Relaxed surfaces of Ir6BiSn5 (P-62m)

Miller indices refer to the conventional cell with roughly a = 7.0 Å, c = 5.6 Å. A slab's termination, or an adsorbate's site, needn't be the most stable one. Unless it was free, the lattice is the bulk crystal's, which may come from another functional.

A (11-20) slab (3 Bi, 18 Ir and 15 Sn atoms), relaxed in r2SCAN with the first 12 atoms held:
36
Lattice="5.6213 0 0 0 12.0822 0 0 0 23.7679" pbc="T T F"
Sn 0 2.014 10.718
Bi 0 6.041 10.718
Sn 0 10.069 10.718
Ir 1.421 0 11.841
Ir 4.201 0 11.841
Ir 1.421 3.993 11.9
Ir 4.201 3.993 11.9
Ir 1.421 8.089 11.9
Ir 4.201 8.089 11.9
Sn 2.811 6.041 13.029
Sn 2.811 2.002 13.05
Sn 2.811 10.081 13.05
Bi 0 0 7.215
Sn 0 4.007 7.595
Sn 0 8.076 7.595
Ir 1.475 6.041 8.398
Ir 4.146 6.041 8.398
Ir 1.462 1.992 8.45
Ir 4.159 1.992 8.45
Ir 1.462 10.091 8.45
Ir 4.159 10.091 8.45
Sn 2.811 0 9.574
Sn 2.811 4.016 9.573
Sn 2.811 8.067 9.573
Bi 0 0 14.182
Sn 0 4.006 14.18
Sn 0 8.077 14.18
Ir 1.376 2.034 15.346
Ir 4.246 2.034 15.346
Ir 1.338 6.041 15.29
Ir 4.283 6.041 15.29
Ir 1.376 10.048 15.346
Ir 4.246 10.048 15.346
Sn 2.811 0 16.235
Sn 2.811 4.061 16.154
Sn 2.811 8.021 16.154

A (10-10) slab (2 Bi, 12 Ir and 10 Sn atoms), relaxed in r2SCAN with the first 8 atoms held:
24
Lattice="5.6213 0 0 0 6.9757 0 0 0 24.5406" pbc="T T F"
Bi 0 0 11.269
Ir 1.421 2.365 11.269
Ir 4.201 2.365 11.269
Sn 2.811 4.664 11.269
Sn 2.811 1.156 13.271
Sn 0 3.488 13.283
Ir 1.421 5.793 13.318
Ir 4.201 5.793 13.318
Ir 1.393 2.295 7.293
Ir 4.229 2.295 7.293
Sn 0 0.082 7.353
Sn 2.811 4.48 7.386
Sn 2.811 1.186 9.211
Sn 0 3.452 9.207
Ir 1.417 5.791 9.215
Ir 4.204 5.791 9.215
Ir 1.395 2.301 15.295
Ir 4.226 2.301 15.295
Sn 2.811 4.6 15.31
Sn 0 6.91 15.348
Sn 2.811 0.904 17.028
Ir 1.403 5.701 17.223
Ir 4.218 5.701 17.223
Bi 0 3.39 17.483

A (21-30) slab (5 Bi, 30 Ir and 25 Sn atoms), relaxed in r2SCAN with the first 20 atoms held:
60
Lattice="5.6213 0 0 0 18.4559 0 0 0 26.6468" pbc="T T F"
Ir 1.421 0.871 11.757
Ir 4.201 0.871 11.757
Sn 2.811 7.028 11.783
Bi 0 13.183 11.797
Sn 2.811 3.065 12.567
Sn 0 9.228 12.558
Ir 1.421 15.418 12.571
Ir 4.201 15.418 12.571
Sn 0 5.273 13.319
Ir 1.421 11.395 13.345
Ir 4.201 11.395 13.345
Sn 2.811 17.59 13.323
Ir 1.421 7.463 14.041
Ir 4.201 7.463 14.041
Bi 0 1.318 14.08
Sn 2.811 13.62 14.066
Sn 0 15.819 14.841
Ir 1.421 3.553 14.854
Ir 4.201 3.553 14.854
Sn 2.811 9.657 14.85
Bi 0 18.392 7.128
Ir 1.385 2.115 8.036
Ir 4.237 2.115 8.036
Sn 0 14.588 8.325
Ir 1.481 16.72 8.755
Ir 4.14 16.72 8.755
Sn 2.811 4.091 8.934
Sn 0 10.604 9.109
Bi 0 6.647 9.379
Sn 2.811 0.478 9.483
Ir 1.475 12.75 9.518
Ir 4.146 12.75 9.518
Sn 0 2.625 10.221
Ir 1.46 8.787 10.338
Ir 4.161 8.787 10.338
Sn 2.811 14.963 10.288
Sn 0 17.143 10.942
Ir 1.399 4.85 11.037
Ir 4.222 4.85 11.037
Sn 2.811 10.987 11.055
Sn 0 11.8 15.59
Ir 1.42 17.988 15.641
Ir 4.201 17.988 15.641
Sn 2.811 5.728 15.677
Bi 0 7.883 16.341
Ir 1.34 14.014 16.288
Ir 4.282 14.014 16.288
Sn 2.811 1.776 16.416
Sn 2.811 16.103 16.842
Ir 1.379 10.095 17.108
Ir 4.243 10.095 17.108
Sn 0 3.882 17.167
Sn 2.811 12.234 17.532
Sn 0 0.183 17.787
Ir 1.356 6.107 17.9
Ir 4.265 6.107 17.9
Sn 2.811 8.262 18.385
Ir 1.424 2.2 18.604
Ir 4.198 2.2 18.604
Sn 2.811 4.343 19.191

A (11-21) slab (8 Bi, 48 Ir and 40 Sn atoms), relaxed in r2SCAN with the first 42 atoms held:
96
Lattice="8.9588 0 0 -1.6229 17.8439 0 0 0 26.3148" pbc="T T F"
Sn 0 2.727 11.404
Bi 2.716 5.701 11.404
Sn 5.432 8.675 11.404
Sn -0.811 11.649 11.404
Bi 1.904 14.623 11.404
Sn 4.62 17.597 11.404
Ir 6.272 2.453 11.609
Ir 5.461 11.375 11.609
Ir -0.017 5.423 11.659
Ir 2.745 8.448 11.659
Ir -0.829 14.345 11.659
Ir 1.934 17.37 11.659
Sn 3.58 2.202 11.903
Sn 6.279 5.158 11.903
Sn 0.052 8.133 11.886
Sn 2.768 11.123 11.903
Sn 5.468 14.08 11.903
Sn -0.759 17.055 11.886
Ir 8.055 0.825 13.107
Ir 7.244 9.747 13.107
Ir 1.766 3.795 13.157
Ir 4.528 6.82 13.157
Ir 0.954 12.717 13.157
Ir 3.717 15.742 13.157
Bi 6.243 2.48 14.367
Sn 0 5.454 14.367
Sn 2.716 8.428 14.367
Bi 5.432 11.402 14.367
Sn -0.811 14.376 14.367
Sn 1.904 17.35 14.367
Ir 3.51 2.202 14.623
Ir 6.272 5.227 14.623
Ir 0.029 8.154 14.572
Ir 2.699 11.124 14.623
Ir 5.461 14.149 14.623
Ir -0.782 17.076 14.572
Sn 3.58 4.912 14.849
Sn 2.768 13.834 14.849
Sn 0.848 1.937 14.867
Sn 6.295 7.902 14.867
Sn 0.036 10.859 14.867
Sn 5.484 16.824 14.867
Ir 7.373 4.36 7.408
Ir 3.847 10.163 7.436
Ir 4.445 1.216 7.455
Bi 8.841 0.105 8.266
Bi 8.048 8.993 8.253
Sn 2.723 2.929 8.491
Sn 5.516 5.923 8.464
Sn 2.035 11.762 8.456
Ir 2.796 5.66 8.712
Ir 1.842 14.484 8.722
Sn 4.422 15.078 8.652
Ir 0.024 2.804 8.752
Ir 5.388 8.612 8.765
Ir -0.667 11.705 8.787
Ir 4.526 17.684 8.771
Sn 6.246 2.543 8.891
Sn 0.162 5.546 8.933
Sn 2.674 8.299 8.906
Sn 5.654 11.415 8.894
Sn -0.791 14.321 8.939
Sn 1.769 17.15 8.915
Ir 3.794 12.954 10.112
Ir 6.453 15.965 10.106
Ir 1.751 1.039 10.162
Ir 4.514 4.068 10.208
Ir 7.286 7.08 10.167
Ir 0.97 9.942 10.153
Ir 5.3 0.536 16.073
Ir 8.066 3.652 16.148
Ir 1.786 6.542 16.115
Ir 0.965 15.45 16.06
Ir 4.405 9.52 16.167
Ir 7.24 12.593 16.156
Sn 3.585 2.129 17.335
Sn 6.414 5.351 17.377
Bi 0.043 8.163 17.416
Sn 2.579 11.083 17.36
Sn 5.512 14.204 17.366
Bi -0.891 16.946 17.41
Ir 0.81 1.848 17.521
Ir 3.695 4.839 17.499
Ir 6.333 8.018 17.489
Ir -0.07 10.834 17.495
Ir 2.822 13.9 17.504
Ir 5.367 16.841 17.51
Sn 1.121 4.449 17.636
Sn 3.781 7.429 17.623
Sn 0.27 13.437 17.679
Sn 7.087 1.717 17.797
Sn 6.172 10.736 17.83
Sn 2.693 16.571 17.861
Ir 5.363 3.402 18.821
Ir 4.357 12.323 18.836
Ir 2.563 0.378 18.912
